Relaxed surfaces of LiCd2AlTe4 (I-4)

Miller indices refer to the conventional cell with roughly a = 6.4 Å, c = 12.7 Å. A slab's termination, or an adsorbate's site, needn't be the most stable one. Unless it was free, the lattice is the bulk crystal's, which may come from another functional.

A (102) slab (5 Al, 10 Cd, 5 Li and 20 Te atoms), relaxed in r2SCAN with the first 8 atoms held:
40
Lattice="6.3592 0 0 0 18.0528 0 0 0 23.6059" pbc="T T F"
Te 4.719 6.913 11.703
Cd 0 0.066 11.825
Cd 0 4.579 11.825
Li 0 9.092 11.825
Te 4.91 11.407 11.811
Al 0 13.606 11.825
Te 4.629 2.309 11.883
Te 4.82 15.741 11.903
Te 4.643 11.362 6.947
Te 4.792 2.168 7.059
Te 4.684 16.006 7.129
Te 4.483 6.797 7.305
Li 5.998 13.618 7.563
Al 5.891 0.034 7.905
Cd 5.945 4.517 7.934
Cd 5.938 9.169 7.892
Li 3.286 2.29 9.417
Cd 3.341 11.415 9.381
Te 1.572 0.127 9.464
Cd 3.201 15.757 9.528
Te 1.785 4.586 9.606
Al 3.152 6.843 9.562
Te 1.44 13.545 9.611
Te 1.708 9.021 9.698
Te 1.594 13.748 13.924
Te 1.755 0.122 14.048
Al 3.191 2.351 14.134
Te 1.533 9.07 14.086
Cd 3.175 11.414 14.073
Te 1.611 4.473 14.165
Cd 3.27 6.737 14.161
Li 3.332 15.916 14.322
Al 5.913 9.124 15.702
Cd 5.887 0.059 15.779
Cd 5.911 13.71 15.797
Li 6.025 4.569 16.052
Te 4.462 2.377 16.37
Te 4.809 7.006 16.511
Te 4.712 11.248 16.503
Te 4.624 15.878 16.753

A (102) slab (10 Al, 20 Cd, 10 Li and 40 Te atoms), relaxed in r2SCAN with the first 32 atoms held:
80
Lattice="6.3592 0 0 0 36.1055 0 0 0 25.6627" pbc="T T F"
Te 4.719 6.913 11.703
Te 4.719 24.966 11.703
Cd 0 0.066 11.825
Cd 0 4.579 11.825
Li 0 9.092 11.825
Te 4.91 11.407 11.811
Al 0 13.606 11.825
Cd 0 18.119 11.825
Cd 0 22.632 11.825
Li 0 27.145 11.825
Te 4.91 29.459 11.811
Al 0 31.658 11.825
Te 4.629 2.309 11.883
Te 4.82 15.741 11.903
Te 4.629 20.362 11.883
Te 4.82 33.794 11.903
Te 1.539 13.699 13.96
Te 1.539 31.752 13.96
Te 1.731 0.14 14.068
Al 3.18 2.339 14.081
Cd 3.18 6.852 14.081
Te 1.449 9.096 14.139
Cd 3.18 11.366 14.081
Li 3.18 15.879 14.081
Te 1.731 18.193 14.068
Al 3.18 20.392 14.081
Cd 3.18 24.905 14.081
Te 1.449 27.148 14.139
Cd 3.18 29.418 14.081
Li 3.18 33.931 14.081
Te 1.64 4.474 14.159
Te 1.64 22.527 14.159
Te 4.65 11.371 6.969
Te 4.777 2.072 7.071
Te 4.695 16.078 7.126
Te 4.794 20.327 7.082
Te 4.682 33.928 7.14
Te 4.493 6.76 7.304
Te 4.461 25.054 7.342
Li 5.988 13.66 7.578
Cd 5.926 4.452 7.925
Cd 5.924 9.155 7.895
Al 5.886 18.179 7.907
Cd 5.896 22.745 7.925
Al 5.88 36.036 7.904
Li 5.715 31.503 7.971
Cd 5.438 27.719 8.17
Cd 3.468 29.307 9.285
Li 3.279 2.259 9.433
Cd 3.325 11.42 9.393
Li 3.272 20.409 9.423
Te 1.564 0.08 9.451
Cd 3.207 15.8 9.517
Te 1.572 18.223 9.469
Cd 3.166 33.777 9.549
Te 1.774 4.563 9.593
Al 3.151 6.825 9.558
Te 1.448 13.57 9.617
Te 1.756 22.698 9.585
Al 3.078 24.988 9.559
Te 1.59 27.137 9.611
Te 1.51 31.485 9.597
Te 1.708 9.006 9.693
Cd 5.802 0.019 15.746
Cd 5.813 18.115 15.75
Al 5.829 9.102 15.764
Cd 5.816 13.713 15.788
Cd 5.836 31.672 15.843
Li 6.009 4.557 15.998
Te 4.446 2.374 16.328
Te 4.465 20.475 16.331
Li 6.191 22.603 16.253
Al 6.283 27.061 16.256
Te 4.72 6.964 16.474
Te 4.653 11.242 16.546
Te 4.459 15.888 16.597
Te 4.78 29.189 16.587
Te 4.473 33.888 16.573
Te 4.303 25.121 16.781
Te 1.513 25.471 17.729

A (110) slab (3 Al, 6 Cd, 3 Li and 12 Te atoms), relaxed in r2SCAN with the first 8 atoms held:
24
Lattice="7.8266 0 0 -2.6596 7.3608 0 0 0 25.8207" pbc="T T F"
Te -0.081 2.726 11.687
Li 0 0 11.822
Cd 2.583 3.68 11.822
Te 2.576 6.511 11.957
Te -1.246 6.533 14.006
Al 3.913 0 14.07
Te 3.842 2.632 14.134
Cd -1.33 3.68 14.07
Te 2.384 6.459 6.969
Te -0.124 2.913 7.393
Li 2.411 3.882 7.65
Cd 7.338 0.212 7.866
Cd 1.308 7.278 9.354
Al -1.321 3.706 9.507
Te 4.023 2.8 9.58
Te -1.372 6.332 9.691
Te 2.523 6.348 16.178
Cd -0.001 0 16.29
Te 0.045 2.847 16.509
Li 2.729 3.609 16.471
Cd 3.584 0.284 17.997
Al 6.122 3.908 18.028
Te -1.502 6.38 18.78
Te 3.97 2.887 18.928

A (103) slab (3 Al, 6 Cd, 3 Li and 12 Te atoms), relaxed in r2SCAN with the first 10 atoms held:
24
Lattice="6.3592 0 0 -3.1796 11.4902 0 0 0 24.575" pbc="T T F"
Li 3.18 6.211 10.294
Te 1.731 8.483 10.735
Al 3.18 10.636 11.181
Te 4.82 1.224 11.676
Cd 0 3.571 12.067
Te 4.629 5.76 12.564
Cd 0 7.997 12.953
Te -1.64 10.309 13.292
Li 3.18 0.932 13.84
Te 1.731 3.204 14.281
Te 4.81 2.257 7.104
Te -1.676 6.472 7.932
Al -0.534 4.214 8.267
Te -1.908 11.045 8.926
Cd -0.507 8.669 9.071
Cd 3.194 1.644 9.276
Te 1.562 4.055 9.789
Al 3.196 5.376 14.749
Cd 2.684 10.134 15.118
Te 1.66 7.491 15.226
Cd -0.538 2.782 15.887
Te 4.417 0.487 16.394
Te 4.34 4.887 17.03
Li -0.03 6.564 17.005
